Relaxed surfaces of Ti3AlC (Pm-3m)

Miller indices refer to the conventional cell with roughly a = 4.1 Å. A slab's termination, or an adsorbate's site, needn't be the most stable one. Unless it was free, the lattice is the bulk crystal's, which may come from another functional.

A (310) slab (8 Al, 8 C and 24 Ti atoms), relaxed in r2SCAN with the first 18 atoms held:
40
Lattice="4.167 0 0 0 13.1771 0 0 0 25.2417" pbc="T T F"
Al 0 1.318 10.644
Ti 0 7.906 10.644
C 2.083 7.906 10.644
Ti 2.083 5.93 11.303
Ti 2.083 12.518 11.303
Ti 0 3.953 11.962
C 2.083 3.953 11.962
Al 0 10.542 11.962
Ti 2.083 1.977 12.621
Ti 2.083 8.565 12.621
Ti 0 0 13.28
C 2.083 0 13.28
Al 0 6.589 13.28
Ti 2.083 4.612 13.939
Ti 2.083 11.201 13.939
Al 0 2.635 14.597
Ti 0 9.224 14.597
C 2.083 9.224 14.597
Ti 2.083 10.882 7.531
C 2.083 2.546 7.976
Ti 0 2.79 8.126
Al 0 9.215 8.163
Ti 2.083 7.261 8.725
Ti 2.083 0.731 8.776
C 2.083 11.879 9.255
Al 0 5.336 9.432
Ti 0 11.818 9.401
Ti 2.083 3.455 9.906
Ti 2.083 9.906 10.053
Ti 2.083 0.638 15.268
Ti 2.083 7.235 15.4
Ti 0 5.205 15.946
Al 0 11.833 15.945
C 2.083 5.24 15.986
Ti 2.083 3.189 16.436
Ti 2.083 9.81 16.561
Ti 0 1.254 16.988
Al 0 7.943 17.016
C 2.083 1.351 17.417
Ti 2.083 12.636 17.754
